Relaxed point defects in BaSr2Sc2O5Cu2Se2 (I4/mmm)

Each is one defect in a periodic cell, named by the atoms that it adds and removes. Nearby atoms may have rearranged, and its site needn't be the most stable one. Unless it was free, the lattice is the bulk crystal's, which may come from another functional.

O in place of one Cu atom (Ba9Cu17O46Sc18Se18Sr18, charge -2, atomic moments summing to 0.8 μB), relaxed in r2SCAN:
126
Lattice="12.3779 0 0 0 12.3779 0 6.1889 6.1889 13.3715" pbc="T T T"
O 4.132 0.083 0.009
Ba 2.053 2.061 0.002
O 4.133 4.039 0.01
O 8.412 8.251 0.031
O 4.062 8.255 0.072
Sc 4.134 4.114 2.014
Sc 8.266 4.129 2.016
Sc 12.393 4.13 2.007
Sc 4.126 8.254 2.033
Sc 8.292 8.254 2.018
Sc 12.4 8.253 1.993
Sc 4.134 12.39 2.014
Sc 8.266 12.377 2.013
Sc 12.393 12.376 2.005
O 12.39 6.196 2.22
O 12.39 10.312 2.222
O 4.124 2.063 2.336
O 8.27 2.064 2.283
O 12.39 2.065 2.265
O 2.076 4.119 2.26
O 6.197 4.117 2.26
O 10.329 4.124 2.277
O 4.134 6.178 2.286
O 8.278 6.193 2.271
O 2.065 8.253 2.333
O 6.213 8.252 2.262
O 10.349 8.255 2.329
O 4.134 10.328 2.289
O 8.278 10.314 2.27
O 2.075 12.387 2.255
O 6.198 12.389 2.254
O 10.329 12.383 2.273
Sr 2.048 2.064 3.807
Sr 6.184 2.064 3.762
Sr 2.066 6.185 3.778
Sr 6.198 6.194 3.76
Sr 10.351 6.193 3.764
Sr 2.064 10.323 3.777
Sr 6.2 10.315 3.759
Sr 10.352 10.321 3.768
Sr 10.341 2.067 3.853
Se 12.46 4.195 5.127
Se 8.2 12.319 5.147
Se 12.465 12.318 5.128
Se 8.197 4.203 5.151
Se 12.386 8.255 5.25
Se 4.134 12.378 5.236
Se 4.131 4.127 5.251
Se 4.136 8.258 5.254
Se 8.27 8.263 5.252
Cu 10.464 4.346 6.534
Cu 10.474 12.208 6.543
Cu 8.286 6.179 6.643
Cu 12.432 6.152 6.639
Cu 12.435 10.363 6.644
Cu 7.841 14.433 6.565
Cu 6.194 4.14 6.666
Cu 14.408 4.087 6.668
Cu 4.151 6.189 6.686
Cu 6.189 8.224 6.685
Cu 10.341 8.227 6.673
Cu 14.425 8.221 6.698
Cu 4.15 10.346 6.689
Cu 8.293 10.354 6.653
Cu 6.195 12.356 6.657
Cu 14.408 12.398 6.682
Cu 3.949 14.416 6.677
Se 10.085 14.462 7.222
Se 6.22 6.178 8.124
Se 10.337 6.189 8.122
Se 14.458 6.169 8.12
Se 6.22 10.315 8.113
Se 10.342 10.321 8.105
Se 14.461 10.312 8.113
Se 6.054 14.436 8.126
Se 14.375 14.433 8.135
O 10.737 14.434 9.401
Sr 8.268 8.254 9.568
Sr 12.401 8.251 9.57
Sr 16.514 8.25 9.587
Sr 16.496 12.387 9.572
Sr 8.372 12.469 9.55
Sr 12.303 12.504 9.58
Sr 8.368 16.41 9.551
Sr 12.299 16.369 9.577
Sr 16.494 16.487 9.57
O 8.271 6.188 11.046
O 10.331 8.252 11.022
O 8.272 10.316 11.043
O 6.22 12.379 11.048
O 6.221 16.5 11.044
O 12.387 6.189 11.071
O 16.518 6.181 11.069
O 6.205 8.251 11.054
O 14.452 8.25 11.08
O 12.389 10.314 11.07
O 16.519 10.32 11.068
O 14.454 12.381 11.078
O 8.251 14.44 11.097
O 16.54 14.439 11.08
O 14.453 16.497 11.076
Sc 6.217 6.176 11.324
Sc 14.441 6.172 11.342
Sc 6.219 10.326 11.325
Sc 14.442 10.328 11.345
O 10.313 12.333 11.265
Sc 6.208 14.439 11.342
O 10.312 16.547 11.254
Sc 10.33 6.206 11.37
Sc 10.331 10.298 11.371
Sc 10.342 14.441 11.35
O 12.455 14.443 11.445
Sc 14.483 14.44 11.394
O 6.203 6.199 13.346
O 6.204 10.305 13.348
Ba 8.289 12.382 13.338
Ba 8.288 16.501 13.339
O 14.463 6.192 13.361
Ba 12.41 8.25 13.368
Ba 16.524 8.251 13.368
O 14.463 10.31 13.363
Ba 12.377 12.405 13.36
Ba 16.534 12.364 13.363
O 6.205 14.441 13.357
Ba 12.376 16.479 13.36
Ba 16.532 16.518 13.365

O in place of one Sc atom (Ba9Cu18O46Sc17Se18Sr18, charge -3), loosely relaxed in r2SCAN:
126
Lattice="12.3779 0 0 0 12.3779 0 6.1889 6.1889 13.3715" pbc="T T T"
Ba 10.483 1.997 0.06
Ba 10.494 10.388 0.073
Ba 1.879 1.87 0.183
Ba 1.876 10.503 0.183
O 10.357 12.399 1.744
Sc 4.134 4.101 2.007
Sc 8.262 4.118 1.994
Sc 12.409 4.171 1.978
Sc 8.265 8.237 1.996
Sc 12.407 8.183 1.985
Sc 4.135 8.26 2.01
Sc 4.179 12.37 2.009
Sc 8.252 12.369 2.015
O 10.313 4.208 2.246
O 2.223 12.366 2.228
O 4.177 2.065 2.29
O 8.267 2.078 2.257
O 12.374 2.237 2.268
O 2.101 4.149 2.274
O 6.203 4.119 2.305
O 4.163 6.181 2.288
O 8.223 6.177 2.307
O 10.313 8.141 2.253
O 2.099 8.212 2.277
O 6.206 8.239 2.303
O 12.361 10.117 2.279
O 4.181 10.297 2.288
O 8.278 10.278 2.253
O 12.414 6.177 2.425
O 6.233 12.366 2.36
O 9.953 12.358 3.166
Sr 1.947 1.934 3.667
Sr 1.944 10.426 3.668
Sr 6.218 2.053 3.783
Sr 10.447 2.166 3.754
Sr 2.105 6.179 3.787
Sr 6.194 6.18 3.767
Sr 10.32 6.172 3.783
Sr 10.445 10.172 3.784
Sr 6.222 10.3 3.782
Se 4.13 4.099 5.247
Se 8.279 4.08 5.243
Se 4.139 8.269 5.236
Se 4.102 12.368 5.242
Se 12.42 4.109 5.293
Se 8.284 8.2 5.262
Se 12.429 8.21 5.31
Se 8.17 12.331 5.392
Se 12.368 12.345 5.355
Cu 10.345 4.14 6.695
Cu 6.185 4.183 6.654
Cu 14.484 4.156 6.717
Cu 8.222 6.094 6.683
Cu 12.38 6.133 6.724
Cu 4.152 6.19 6.669
Cu 10.361 8.236 6.716
Cu 6.196 8.304 6.656
Cu 14.495 8.337 6.709
Cu 8.246 10.227 6.707
Cu 4.154 10.347 6.681
Cu 12.433 10.274 6.743
Cu 6.118 12.433 6.734
Cu 10.277 12.411 6.726
Cu 14.418 12.39 6.686
Cu 4.146 14.38 6.694
Cu 8.255 14.401 6.718
Cu 12.393 14.405 6.711
Se 6.194 6.217 8.112
Se 10.309 6.183 8.129
Se 14.464 6.219 8.123
Se 6.188 14.499 8.146
Se 14.467 14.458 8.15
Se 6.185 10.316 8.151
Se 10.331 10.3 8.151
Se 14.484 10.331 8.18
Se 10.328 14.467 8.161
Sr 8.284 8.264 9.602
Sr 12.396 8.255 9.582
Sr 16.505 8.272 9.597
Sr 8.279 12.383 9.56
Sr 12.382 12.381 9.599
Sr 16.512 12.388 9.587
Sr 8.282 16.498 9.607
Sr 12.394 16.507 9.587
Sr 16.5 16.504 9.597
O 8.293 6.193 11.011
O 12.386 6.193 11.018
O 16.488 6.198 11.019
O 6.202 8.283 11.021
O 8.276 10.343 11.039
O 6.21 12.383 11.01
O 8.274 14.422 11.046
O 6.199 16.478 11.02
O 10.351 8.253 11.061
O 14.439 8.26 11.065
O 12.39 10.32 11.074
O 16.518 10.339 11.079
O 10.33 12.381 11.09
O 14.448 12.381 11.069
O 12.391 14.44 11.078
O 16.516 14.427 11.072
O 10.351 16.506 11.063
O 14.437 16.5 11.064
Sc 6.2 6.19 11.254
Sc 6.218 10.326 11.328
Sc 6.215 14.437 11.331
Sc 10.328 6.189 11.358
Sc 14.447 6.191 11.357
Sc 10.319 10.298 11.364
Sc 14.459 10.311 11.356
Sc 14.46 14.449 11.357
Sc 10.319 14.463 11.369
O 6.211 6.19 13.152
O 14.326 6.185 13.335
O 6.224 10.397 13.329
Ba 8.307 12.374 13.347
Ba 16.498 12.366 13.346
O 6.217 14.356 13.334
O 10.393 6.186 13.354
Ba 12.398 8.248 13.37
O 10.354 10.331 13.366
O 14.425 10.344 13.358
Ba 12.379 12.374 13.367
O 10.353 14.421 13.369
O 14.43 14.402 13.36
Ba 12.399 16.503 13.369

O in place of one Sc atom (Ba9Cu18O46Sc17Se18Sr18, charge -5), relaxed in r2SCAN:
126
Lattice="12.3779 0 0 0 12.3779 0 6.1889 6.1889 13.3715" pbc="T T T"
Ba 6.187 6.187 0.04
Ba 1.9 1.902 0.141
Ba 10.476 1.902 0.137
Ba 1.9 10.472 0.145
Ba 10.473 10.469 0.143
Sc 12.377 4.208 1.946
Sc 12.378 8.171 1.949
Sc 4.207 12.376 1.948
Sc 8.17 12.377 1.947
O 12.378 2.262 1.989
Sc 4.096 4.096 2.015
Sc 8.279 4.095 2.015
Sc 4.095 8.279 2.016
Sc 8.279 8.279 2.018
O 12.378 10.117 2.003
O 2.26 12.378 1.997
O 10.116 12.378 1.993
O 4.194 2.071 2.22
O 8.184 2.071 2.225
O 2.071 4.189 2.227
O 10.305 4.187 2.231
O 2.072 8.179 2.22
O 10.304 8.182 2.219
O 4.19 10.304 2.226
O 8.188 10.305 2.226
O 6.188 4.148 2.29
O 4.15 6.187 2.291
O 8.226 6.187 2.29
O 6.187 8.225 2.29
O 12.377 6.188 2.474
O 6.188 12.375 2.474
Sr 1.687 1.693 3.632
Sr 10.686 1.698 3.627
Sr 1.686 10.697 3.638
Sr 10.692 10.698 3.638
Sr 6.188 6.188 3.74
Sr 6.187 2.09 3.766
Sr 2.09 6.187 3.767
Sr 10.285 6.187 3.764
Sr 6.188 10.284 3.765
O 12.375 12.388 3.841
Se 4.107 4.106 5.227
Se 8.267 4.107 5.225
Se 12.375 4.122 5.184
Se 4.109 8.267 5.224
Se 8.271 8.269 5.224
Se 12.38 8.251 5.184
Se 4.126 12.375 5.184
Se 8.254 12.38 5.188
Cu 10.346 4.108 6.65
Cu 14.411 4.092 6.65
Cu 6.188 4.203 6.637
Cu 4.201 6.186 6.636
Cu 8.187 6.187 6.633
Cu 6.191 8.187 6.633
Cu 10.351 8.277 6.649
Cu 8.278 10.349 6.649
Se 12.39 12.385 6.563
Cu 12.367 6.189 6.663
Cu 14.409 8.259 6.658
Cu 4.104 10.345 6.65
Cu 6.188 12.371 6.67
Cu 4.092 14.411 6.65
Cu 8.253 14.408 6.661
Cu 12.389 9.996 6.79
Cu 10.001 12.393 6.792
Cu 14.779 12.374 6.81
Cu 12.369 14.775 6.81
Se 6.191 6.193 8.142
Se 10.297 6.19 8.067
Se 14.457 6.18 8.064
Se 6.189 10.296 8.067
Se 6.177 14.46 8.067
Se 10.215 10.216 8.223
Se 14.543 10.205 8.229
Se 10.205 14.544 8.228
Se 14.542 14.543 8.238
Sr 12.376 8.25 9.579
Sr 8.257 8.256 9.61
Sr 16.499 8.253 9.611
Sr 8.25 12.377 9.578
Sr 12.375 12.375 9.597
Sr 16.5 12.378 9.582
Sr 8.254 16.499 9.609
Sr 12.376 16.502 9.581
Sr 16.497 16.499 9.612
O 12.376 6.188 10.928
O 6.187 12.378 10.928
O 8.284 6.188 11.021
O 16.467 6.187 11.023
O 6.188 8.284 11.025
O 6.187 16.467 11.017
O 10.334 8.248 11.071
O 14.418 8.247 11.068
O 8.248 10.336 11.067
O 12.376 10.301 11.079
O 16.505 10.335 11.066
O 10.301 12.376 11.078
O 14.446 12.375 11.079
O 8.248 14.419 11.066
O 12.375 14.448 11.078
O 16.504 14.419 11.074
O 10.334 16.504 11.066
O 14.417 16.504 11.072
Sc 6.187 6.185 11.254
Sc 10.336 6.187 11.337
Sc 14.415 6.187 11.338
Sc 6.187 10.338 11.338
Sc 6.187 14.418 11.338
Sc 10.299 10.301 11.359
Sc 14.453 10.299 11.359
Sc 10.299 14.453 11.358
Sc 14.451 14.452 11.36
O 6.187 6.182 13.139
O 10.514 6.183 13.306
O 14.234 6.186 13.307
O 6.184 10.525 13.306
O 6.188 14.241 13.307
Ba 12.375 8.306 13.36
O 10.345 10.347 13.361
O 14.408 10.344 13.362
Ba 8.307 12.378 13.359
Ba 16.444 12.38 13.357
O 10.347 14.407 13.362
O 14.403 14.406 13.364
Ba 12.376 16.445 13.358

O in place of one Sc atom (Ba9Cu18O46Sc17Se18Sr18, charge -4, atomic moments summing to 0.8 μB), loosely relaxed in r2SCAN:
126
Lattice="12.3779 0 0 0 12.3779 0 6.1889 6.1889 13.3715" pbc="T T T"
Ba 6.189 6.19 0.023
Ba 1.9 1.895 0.124
Ba 10.478 1.896 0.129
Ba 1.901 10.481 0.132
Ba 10.475 10.478 0.136
O 12.379 2.238 2.04
Sc 4.099 4.099 2.014
Sc 8.278 4.098 2.012
Sc 12.377 4.189 1.961
Sc 12.378 8.184 1.958
Sc 4.099 8.278 2.012
Sc 8.279 8.279 2.01
O 12.379 10.135 2.04
O 2.239 12.378 2.043
Sc 4.189 12.377 1.961
Sc 8.185 12.377 1.957
O 10.135 12.378 2.041
O 4.166 2.069 2.263
O 8.207 2.069 2.263
O 6.188 4.138 2.292
O 2.069 4.164 2.264
O 10.307 4.163 2.265
O 4.139 6.188 2.292
O 8.239 6.189 2.291
O 2.07 8.205 2.262
O 6.189 8.237 2.292
O 10.308 8.206 2.26
O 4.166 10.307 2.265
O 8.209 10.307 2.263
O 12.38 6.187 2.439
O 6.187 12.378 2.439
Sr 1.768 1.769 3.633
Sr 10.607 1.77 3.628
Sr 1.768 10.607 3.628
Sr 10.608 10.608 3.624
Sr 6.188 6.187 3.748
Sr 6.186 2.084 3.784
Sr 2.084 6.185 3.784
Sr 10.296 6.187 3.78
Sr 6.188 10.295 3.781
O 12.377 12.378 3.932
Se 4.106 4.104 5.241
Se 8.271 4.106 5.236
Se 12.38 4.122 5.209
Se 4.107 8.271 5.235
Se 8.276 8.274 5.237
Se 12.379 8.254 5.202
Se 4.124 12.379 5.21
Se 8.257 12.378 5.2
Se 12.372 12.372 6.175
Cu 6.19 4.198 6.638
Cu 4.194 6.19 6.637
Cu 8.189 6.189 6.64
Cu 6.191 8.192 6.639
Cu 10.345 4.102 6.654
Cu 14.41 4.087 6.663
Cu 12.372 6.194 6.674
Cu 10.346 8.288 6.655
Cu 14.412 8.29 6.653
Cu 4.101 10.345 6.656
Cu 8.288 10.346 6.654
Cu 6.196 12.377 6.677
Cu 4.083 14.409 6.664
Cu 8.285 14.41 6.653
Cu 12.37 10.035 6.826
Cu 10.035 12.372 6.825
Cu 14.708 12.359 6.82
Cu 12.355 14.707 6.822
Se 6.188 6.193 8.129
Se 10.297 6.189 8.066
Se 14.458 6.191 8.058
Se 6.19 10.3 8.066
Se 6.19 14.461 8.06
Se 10.253 10.255 8.214
Se 14.501 10.253 8.211
Se 10.251 14.501 8.21
Se 14.489 14.492 8.209
Sr 12.379 8.245 9.577
Sr 8.26 8.261 9.598
Sr 16.492 8.261 9.593
Sr 8.243 12.379 9.577
Sr 12.376 12.376 9.556
Sr 16.506 12.378 9.574
Sr 8.26 16.492 9.591
Sr 12.378 16.507 9.573
Sr 16.491 16.492 9.587
O 8.285 6.186 11.008
O 12.376 6.187 10.95
O 16.469 6.186 11.007
O 6.185 8.285 11.011
O 6.184 12.377 10.951
O 6.185 16.47 11.006
O 10.339 8.25 11.053
O 14.416 8.25 11.053
O 8.249 10.34 11.054
O 12.376 10.313 11.069
O 16.504 10.34 11.053
O 10.311 12.377 11.068
O 14.441 12.376 11.069
O 8.249 14.418 11.053
O 12.376 14.442 11.067
O 16.504 14.418 11.055
O 10.338 16.505 11.051
O 14.417 16.505 11.054
Sc 6.188 6.189 11.225
Sc 10.331 6.189 11.338
Sc 14.423 6.189 11.334
Sc 6.188 10.332 11.337
Sc 6.188 14.423 11.334
Sc 10.301 10.302 11.361
Sc 14.452 10.302 11.359
Sc 10.301 14.453 11.359
Sc 14.451 14.453 11.356
O 6.187 6.185 13.12
O 10.477 6.187 13.316
O 14.274 6.188 13.313
O 6.187 10.477 13.316
O 6.189 14.278 13.313
Ba 12.375 8.297 13.353
O 10.342 10.343 13.364
O 14.413 10.34 13.362
Ba 8.296 12.377 13.353
Ba 16.459 12.377 13.358
O 10.342 14.412 13.362
O 14.411 14.412 13.359
Ba 12.375 16.458 13.357

Se in place of one Ba atom (Ba8Cu18O45Sc18Se19Sr18, charge -2), loosely relaxed in r2SCAN:
126
Lattice="12.3779 0 0 0 12.3779 0 6.1889 6.1889 13.3715" pbc="T T T"
O 8.29 0.002 0.005
Ba 1.985 2 0.043
Ba 6.214 2.065 0.042
O 3.926 3.642 0.021
Ba 2.098 6.189 0.04
O 3.923 8.732 0.025
Ba 6.215 10.312 0.038
Ba 1.987 10.379 0.038
O 4.135 12.377 0.017
O 12.292 12.378 0.007
Sc 4.142 4.131 1.945
Sc 4.142 8.245 1.949
Sc 12.372 4.14 2.012
Sc 8.204 4.167 1.962
Sc 8.204 8.212 1.964
Sc 12.373 8.238 2.012
Sc 4.122 12.377 2.04
Sc 8.253 12.379 2.025
Sc 12.339 12.379 2.033
O 8.248 2.07 2.282
O 12.357 2.068 2.281
O 2.054 4.119 2.305
O 6.173 4.066 2.335
O 10.303 4.134 2.285
O 8.284 6.19 2.349
O 12.378 6.19 2.306
O 10.304 8.246 2.278
O 2.053 8.259 2.307
O 6.173 8.313 2.335
O 8.248 10.31 2.278
O 12.357 10.311 2.279
O 2.039 12.375 2.269
O 6.192 12.375 2.264
O 10.299 12.376 2.341
O 4.122 2.049 2.401
O 4.032 6.188 2.401
O 4.122 10.328 2.403
Sr 6.154 6.19 3.675
Sr 2.067 2.077 3.782
Sr 6.185 2.064 3.799
Sr 10.285 2.091 3.77
Sr 2.063 6.189 3.803
Sr 10.302 6.193 3.777
Sr 2.066 10.299 3.787
Sr 6.186 10.312 3.802
Sr 10.286 10.285 3.771
Se 12.368 4.12 5.233
Se 12.369 8.259 5.239
Se 4.13 12.379 5.25
Se 8.244 12.377 5.231
Se 12.377 12.378 5.21
Se 4.127 4.124 5.286
Se 8.245 4.122 5.264
Se 4.128 8.255 5.286
Se 8.25 8.256 5.264
Cu 10.336 4.138 6.67
Cu 14.415 4.143 6.678
Cu 6.189 4.151 6.685
Cu 4.221 6.192 6.661
Cu 8.192 6.192 6.652
Cu 12.395 6.186 6.665
Cu 6.194 8.226 6.684
Cu 10.333 8.239 6.678
Cu 14.414 8.226 6.682
Cu 4.151 10.342 6.685
Cu 8.258 10.336 6.673
Cu 12.376 10.34 6.693
Cu 6.192 12.376 6.696
Cu 10.34 12.375 6.674
Cu 14.415 12.38 6.685
Cu 4.149 14.416 6.688
Cu 8.26 14.416 6.676
Cu 12.378 14.417 6.685
Se 10.305 6.187 8.096
Se 14.471 6.187 8.113
Se 6.211 10.315 8.137
Se 10.313 10.34 8.111
Se 14.457 10.312 8.087
Se 6.214 14.441 8.138
Se 10.316 14.419 8.11
Se 14.456 14.446 8.086
Se 6.209 6.19 8.177
Sr 12.4 8.201 9.531
Sr 12.401 16.554 9.536
Sr 8.27 8.264 9.594
Sr 16.498 8.283 9.6
Sr 8.281 12.379 9.593
Sr 12.415 12.378 9.64
Sr 16.528 12.377 9.569
Sr 8.27 16.495 9.596
Sr 16.497 16.475 9.603
O 12.383 10.179 10.865
O 14.522 12.378 10.946
O 12.384 14.578 10.872
O 16.513 6.192 11.045
O 10.321 8.21 10.983
O 10.321 16.544 10.982
O 8.245 6.192 11.118
O 12.392 6.191 11.107
O 6.21 8.264 11.094
O 14.469 8.25 11.076
O 16.518 10.325 11.09
O 8.315 10.363 11.07
O 6.226 12.379 11.056
O 8.314 14.397 11.07
O 16.518 14.432 11.089
O 6.21 16.494 11.093
O 14.469 16.506 11.077
O 10.454 12.379 11.315
Sc 6.173 6.19 11.356
Sc 10.323 6.187 11.376
Sc 14.452 6.189 11.357
Sc 6.209 10.331 11.357
Sc 14.381 10.35 11.372
Sc 6.209 14.429 11.356
Sc 14.382 14.406 11.375
Sc 10.387 10.196 11.458
Sc 10.386 14.56 11.463
Se 11.669 12.376 12.861
Ba 16.43 12.377 13.341
Ba 16.483 16.473 13.347
Ba 16.486 8.288 13.357
O 14.536 10.213 13.356
O 6.208 10.349 13.368
O 6.208 14.409 13.368
O 14.539 14.544 13.358

Se in place of one Ba atom (Ba8Cu18O45Sc18Se19Sr18, charge -4), relaxed in r2SCAN:
126
Lattice="12.3779 0 0 0 12.3779 0 6.1889 6.1889 13.3715" pbc="T T T"
Sc 4.238 4.285 1.854
Sc 4.237 8.09 1.854
Sc 12.37 4.131 2.01
Sc 8.192 4.166 1.967
Sc 8.193 8.215 1.968
Sc 12.372 8.246 2.009
Sc 4.132 12.377 2.012
Sc 8.246 12.379 2.01
Sc 12.368 12.377 2.019
O 2.073 4.174 2.219
O 2.072 8.201 2.221
O 8.262 2.064 2.296
O 12.378 2.069 2.287
O 10.304 4.119 2.314
O 12.347 6.188 2.271
O 10.305 8.26 2.311
O 8.261 10.316 2.294
O 12.379 10.308 2.285
O 2.055 12.375 2.266
O 6.2 12.375 2.266
O 10.314 12.377 2.323
O 4.146 2.054 2.363
O 6.202 4.048 2.441
O 8.327 6.19 2.364
O 6.202 8.327 2.44
O 4.146 10.321 2.363
O 4.06 6.188 2.704
Sr 2.129 2.125 3.716
Sr 2.129 10.25 3.719
Sr 6.163 2.061 3.789
Sr 10.292 2.084 3.771
Sr 2.041 6.189 3.822
Sr 6.21 6.19 3.757
Sr 10.309 6.191 3.782
Sr 6.163 10.316 3.79
Sr 10.293 10.295 3.77
Se 12.39 4.127 5.213
Se 12.388 8.249 5.213
Se 8.245 12.378 5.221
Se 12.415 12.374 5.161
Se 8.251 4.129 5.269
Se 4.133 8.269 5.349
Se 8.254 8.253 5.268
Se 4.128 12.378 5.256
Se 4.139 4.113 5.351
Cu 12.433 10.352 6.649
Cu 10.392 12.376 6.642
Cu 12.431 14.398 6.638
Cu 6.23 4.175 6.738
Cu 10.338 4.161 6.67
Cu 14.417 4.154 6.687
Cu 4.219 6.194 6.715
Cu 8.225 6.193 6.694
Cu 12.375 6.192 6.678
Cu 6.228 8.217 6.723
Cu 10.342 8.225 6.674
Cu 14.412 8.226 6.689
Cu 4.152 10.344 6.69
Cu 8.223 10.344 6.671
Cu 6.192 12.379 6.686
Cu 14.418 12.375 6.67
Cu 4.156 14.415 6.691
Cu 8.217 14.415 6.671
Se 10.329 10.303 8.011
Se 10.324 14.455 8.005
Se 10.313 6.19 8.108
Se 14.434 6.189 8.136
Se 6.203 10.317 8.149
Se 14.45 10.317 8.097
Se 14.449 14.441 8.091
Se 6.226 6.194 8.21
Se 6.204 14.44 8.155
Sr 8.23 12.378 9.539
Sr 12.354 8.25 9.57
Sr 8.317 8.316 9.644
Sr 16.482 8.271 9.591
Sr 12.394 12.378 9.602
Sr 16.501 12.378 9.58
Sr 8.318 16.441 9.647
Sr 12.353 16.507 9.572
Sr 16.481 16.484 9.593
O 10.246 12.378 10.66
O 12.392 10.239 10.918
O 12.391 14.518 10.92
O 16.502 6.189 11.039
O 10.336 8.245 10.998
O 16.494 10.307 11.047
O 14.513 12.377 10.994
O 16.494 14.449 11.049
O 10.336 16.512 10.999
O 8.243 6.191 11.098
O 12.389 6.191 11.096
O 6.189 8.257 11.077
O 14.449 8.251 11.066
O 8.262 10.364 11.143
O 6.158 12.377 11.09
O 8.262 14.393 11.143
O 6.189 16.498 11.076
O 14.449 16.503 11.066
Sc 6.178 6.189 11.347
Sc 10.321 6.19 11.351
Sc 14.435 6.189 11.352
Sc 6.182 10.319 11.355
Sc 14.382 10.354 11.39
Sc 6.182 14.436 11.354
Sc 14.381 14.4 11.393
Sc 10.426 10.474 11.506
Sc 10.425 14.281 11.508
O 10.323 6.189 13.367
O 14.489 6.189 13.367
O 18.49 6.187 13.369
Ba 8.224 8.229 13.369
Ba 12.35 8.266 13.368
Ba 16.477 8.266 13.368
O 10.161 9.762 13.366
O 14.578 10.189 13.365
O 18.51 10.328 13.368
Ba 8.115 12.376 13.368
Se 11.557 12.376 13.364
Ba 16.402 12.377 13.364
O 18.511 14.426 13.367
O 14.578 14.566 13.366
O 10.158 14.989 13.367
Ba 8.227 16.527 13.366
Ba 12.347 16.488 13.365
Ba 16.475 16.491 13.363

Se in place of one Ba atom (Ba8Cu18O45Sc18Se19Sr18, charge -3, atomic moments summing to 0.7 μB), relaxed in r2SCAN:
126
Lattice="12.3779 0 0 0 12.3779 0 6.1889 6.1889 13.3715" pbc="T T T"
O 12.342 -0.001 -0.001
Ba 2.033 2.047 0.006
O 8.457 3.93 0.003
Se 6.029 6.186 0.022
Ba 2.038 10.328 0.002
Sc 4.181 4.2 1.927
Sc 4.201 8.163 1.913
Sc 12.377 4.139 2.009
Sc 8.209 4.162 1.962
Sc 8.198 8.213 1.955
Sc 12.379 8.236 2.004
Sc 4.135 12.376 2.007
Sc 8.243 12.377 2.008
Sc 12.368 12.376 2.017
O 4.135 2.069 2.318
O 8.249 2.062 2.307
O 12.375 2.065 2.279
O 2.062 4.136 2.298
O 10.31 4.126 2.316
O 12.365 6.189 2.299
O 2.069 8.237 2.282
O 10.307 8.249 2.305
O 4.138 10.304 2.304
O 8.248 10.316 2.301
O 12.377 10.309 2.28
O 2.062 12.372 2.27
O 6.189 12.375 2.279
O 10.31 12.373 2.301
O 6.192 4.052 2.421
O 8.316 6.188 2.385
O 4.034 6.186 2.507
O 6.193 8.338 2.456
Sr 2.09 2.086 3.749
Sr 6.191 6.191 3.735
Sr 2.097 10.278 3.746
Sr 6.181 2.056 3.799
Sr 10.294 2.08 3.765
Sr 2.045 6.194 3.813
Sr 10.307 6.193 3.792
Sr 6.18 10.324 3.809
Sr 10.292 10.29 3.765
Se 12.373 4.122 5.236
Se 12.371 8.26 5.236
Se 4.119 12.378 5.242
Se 8.255 12.378 5.238
Se 12.381 12.375 5.179
Se 4.119 4.124 5.296
Se 8.247 4.125 5.28
Se 4.113 8.257 5.299
Se 8.248 8.252 5.284
Cu 6.189 4.15 6.69
Cu 14.413 4.134 6.683
Cu 10.343 4.151 6.68
Cu 4.232 6.196 6.678
Cu 8.218 6.188 6.694
Cu 12.371 6.193 6.681
Cu 6.183 8.215 6.692
Cu 10.336 8.227 6.682
Cu 14.41 8.23 6.69
Cu 4.144 10.342 6.682
Cu 8.229 10.34 6.686
Cu 12.393 10.345 6.664
Cu 6.193 12.373 6.681
Cu 10.352 12.378 6.677
Cu 14.415 12.372 6.677
Cu 4.139 14.424 6.684
Cu 8.222 14.418 6.687
Cu 12.372 14.409 6.669
Se 10.311 6.191 8.117
Se 14.447 6.185 8.114
Se 6.191 10.309 8.126
Se 10.317 10.319 8.073
Se 14.439 10.314 8.086
Se 6.184 14.441 8.124
Se 10.312 14.44 8.078
Se 14.43 14.436 8.086
Se 6.199 6.192 8.194
Sr 12.377 8.239 9.55
Sr 8.268 8.278 9.602
Sr 16.475 8.281 9.602
Sr 8.254 12.372 9.568
Sr 16.51 12.375 9.56
Sr 8.259 16.494 9.596
Sr 12.378 16.52 9.559
Sr 16.476 16.483 9.602
Sr 12.371 12.376 9.654
O 12.371 10.223 10.912
O 14.524 12.38 10.931
O 12.367 14.527 10.939
O 10.314 8.249 11.025
O 10.241 12.383 10.983
O 8.242 14.443 11.036
O 10.308 16.517 11.015
O 8.243 6.196 11.095
O 12.374 6.193 11.081
O 16.495 6.194 11.063
O 6.182 8.257 11.085
O 14.435 8.259 11.063
O 8.252 10.322 11.056
O 16.496 10.323 11.062
O 6.192 12.379 11.07
O 16.497 14.437 11.056
O 6.18 16.504 11.084
O 14.435 16.502 11.062
Sc 6.174 6.191 11.354
Sc 10.316 6.194 11.353
Sc 14.427 6.192 11.356
Sc 6.183 10.328 11.358
Sc 10.364 10.349 11.419
Sc 14.376 10.373 11.412
Sc 6.181 14.432 11.352
Sc 10.341 14.426 11.387
Sc 14.382 14.389 11.41
O 10.077 14.712 13.336
O 10.327 6.188 13.365
O 14.441 6.191 13.368
Ba 12.374 8.312 13.369
Ba 16.497 8.26 13.367
O 10.067 10.025 13.357
O 18.562 10.338 13.368
Ba 8.304 12.376 13.355
Ba 16.434 12.379 13.368
O 6.188 14.417 13.364
O 14.651 14.644 13.368
Ba 12.377 16.445 13.365
Ba 16.499 16.5 13.363
